Relaxed surfaces of ZrBeN2 (P3m1)

Miller indices refer to the conventional cell with roughly a = 3.1 Å, c = 4.7 Å. A slab's termination, or an adsorbate's site, needn't be the most stable one. Unless it was free, the lattice is the bulk crystal's, which may come from another functional.

A (01-11) slab (12 Be, 24 N and 12 Zr atoms), relaxed in r2SCAN with the first 22 atoms held:
48
Lattice="5.8107 0 0 1.7384 6.1142 0 0 0 29.3733" pbc="T T F"
Zr 3.415 2.333 11.775
Zr 4.284 5.39 11.775
N 4.584 0.349 11.885
N 5.453 3.406 11.885
Be 6.121 1.564 12.291
Be 6.99 4.621 12.291
N 3.416 2.333 13.883
N 4.285 5.39 13.883
Zr 4.284 0.434 14.17
Zr 5.153 3.491 14.17
N 0.512 1.507 14.281
N 1.381 4.564 14.281
Be 2.049 2.722 14.687
Be 2.918 5.779 14.687
N 4.285 0.434 16.278
N 5.154 3.491 16.278
Zr 6.023 1.592 16.566
Zr 6.892 4.649 16.566
N 2.25 2.664 16.677
N 3.119 5.722 16.677
Be 2.918 0.822 17.082
Be 3.787 3.88 17.082
Be 6.159 4.863 8.908
N 7.434 5.992 9.03
N 6.656 3.246 9.066
Zr 1.571 1.151 9.325
Zr 2.752 4.15 9.326
N 4.683 5.488 9.429
N 3.86 2.261 9.635
Be 4.423 0.618 9.902
Be 5.363 3.08 10.099
N 1.607 1.185 11.338
N 2.543 4.244 11.363
N 6.009 1.671 18.622
N 6.86 4.599 18.62
N 3.01 0.697 18.978
Zr 2.01 2.745 18.969
N 3.966 3.856 19
Zr 2.674 5.884 19.149
Be 5.41 4.865 19.366
Be 4.822 2.373 19.472
Zr 3.253 0.708 21.064
N 1.965 2.74 21.071
N 5.631 4.827 21.134
N 3.058 5.903 21.127
N 4.836 2.205 21.155
Be 6.196 3.223 21.286
Zr 3.65 3.963 21.396

A (11-20) slab (7 Be, 14 N and 7 Zr atoms), relaxed in r2SCAN:
28
Lattice="4.8644 0 0 0 5.5049 0 0 0 24.5348" pbc="T T F"
N 3.596 1.563 7.401
Zr 4.827 5.383 7.528
Be 2.099 2.048 7.823
N 1.356 3.556 7.858
N 1.125 0.882 8.84
Zr 4.595 2.62 8.841
N 3.772 4.597 9.056
Be 2.123 4.33 9.158
Zr 0.003 0.042 10.644
N 3.768 1.871 10.692
N 1.466 3.771 10.793
Be 2.215 2.176 11.015
N 1.383 1.159 12.267
Zr 4.801 2.82 12.267
Be 2.206 4.534 12.267
N 3.841 4.702 12.267
Be 2.215 2.176 13.52
N 1.466 3.771 13.742
N 3.768 1.871 13.843
Zr 0.003 0.042 13.891
Be 2.123 4.33 15.377
N 3.772 4.597 15.479
N 1.125 0.882 15.695
Zr 4.595 2.62 15.693
Be 2.099 2.048 16.712
N 1.356 3.556 16.676
Zr 4.827 5.383 17.006
N 3.596 1.563 17.134

A (01-11) slab (6 Be, 12 N and 6 Zr atoms), relaxed in r2SCAN with the first 8 atoms held:
24
Lattice="3.1783 0 0 -1.5891 5.5891 0 0 0 27.7819" pbc="T T F"
N 1.589 1.292 12.291
Zr 0 2.647 12.579
N 1.589 4.314 12.69
Be 0 5.46 13.095
N 0 2.647 14.687
Zr 1.589 4.002 14.974
N 1.589 0.08 15.085
Be 0 1.226 15.491
N 0 4.152 7.315
Be 0 2.574 7.61
Zr 1.589 5.362 7.723
N 1.589 1.607 7.828
N 1.589 5.579 9.819
Zr 1.589 1.435 10.038
N 0 3.047 10.479
Be 1.589 4.174 10.7
N 1.589 4.056 17.172
Zr 0 5.384 17.312
N 0 1.473 17.579
Be 1.589 2.625 17.922
N 0 5.409 19.636
Zr 0 1.224 19.668
N 1.589 2.83 19.756
Be 0 3.82 19.824

A (01-12) slab (7 Be, 14 N and 7 Zr atoms), relaxed in r2SCAN with the first 12 atoms held:
28
Lattice="3.1783 0 0 0 7.3462 0 0 0 26.5444" pbc="T T F"
N 1.589 5.688 11.145
Be 0 6.904 11.155
Zr 0 4.076 11.584
N 1.589 2.702 11.754
N 0 0.405 12.968
Be 1.589 1.62 12.978
Zr 1.589 6.139 13.407
N 0 4.764 13.577
N 1.589 2.467 14.79
Be 0 3.683 14.8
Zr 0 0.855 15.229
N 1.589 6.827 15.399
N 1.589 1.646 7.589
Be 0 2.481 7.744
N 1.589 5.84 7.895
Zr 0 7.095 7.873
Be 1.589 4.516 8.825
N 0 3.517 9.132
N 0 0.507 9.841
Zr 1.589 1.862 9.806
Be 1.589 5.728 16.626
N 0 4.507 16.679
Zr 1.589 2.866 17.189
N 0 1.494 17.251
Be 0 0.125 18.057
N 1.589 6.568 18.273
Zr 0 4.994 18.784
N 1.589 3.727 19.051

A (11-21) slab (14 Be, 28 N and 14 Zr atoms), relaxed in r2SCAN with the first 20 atoms held:
56
Lattice="5.8107 0 0 0.5954 9.6963 0 0 0 25.574" pbc="T T F"
N 1.403 2.838 11.276
N 4.606 7.687 11.276
Zr 3.141 1.69 11.598
Zr 0.534 6.538 11.598
N 5.179 0.702 12.032
N 2.572 5.55 12.032
Be 4.109 4.293 12.279
Be 1.501 9.142 12.279
N 2.273 0.181 12.786
N 5.476 5.029 12.786
Zr 1.403 3.88 13.109
Zr 4.606 8.728 13.109
N 3.441 2.893 13.542
N 0.833 7.741 13.542
Be 4.978 1.636 13.79
Be 2.37 6.484 13.79
N 0.534 2.371 14.297
N 3.737 7.219 14.297
Zr 2.272 1.222 14.619
Zr 5.475 6.07 14.619
N 2.736 8.306 8.141
N 2.365 3.012 8.247
N 5.452 7.936 8.297
Zr 1.36 6.968 8.405
Be 3.969 7.312 8.482
Zr 4.222 2.293 8.754
Be 1.7 1.663 8.881
N 0.199 1.217 9.321
N 3.407 5.939 9.333
Be 2.592 9.103 9.508
N 3.091 0.776 9.622
Be 4.693 5.004 9.784
N 0.414 5.439 9.762
Zr 2.126 4.271 9.854
Zr 5.545 9.125 9.905
N 4.2 3.44 10.515
N 1.643 8.221 10.642
Be 0.183 1.79 10.934
Be 3.281 6.738 10.908
N 4.466 0.17 14.931
Be 0.752 8.95 14.993
N 1.65 5.076 15.19
Be 3 3.949 15.564
N 2.062 9.469 15.947
N 4.482 4.58 15.976
Zr 0.334 3.268 16.11
N 2.367 2.57 16.44
Zr 3.99 8.439 16.351
Be 1.615 6.321 16.469
N 5.799 6.968 16.673
N 2.95 6.738 17.307
Zr 1.701 1.034 17.607
Zr 4.522 5.706 17.625
Be 4.523 1.16 17.846
N 5.71 2.131 17.805
N 3.468 0.059 18.005
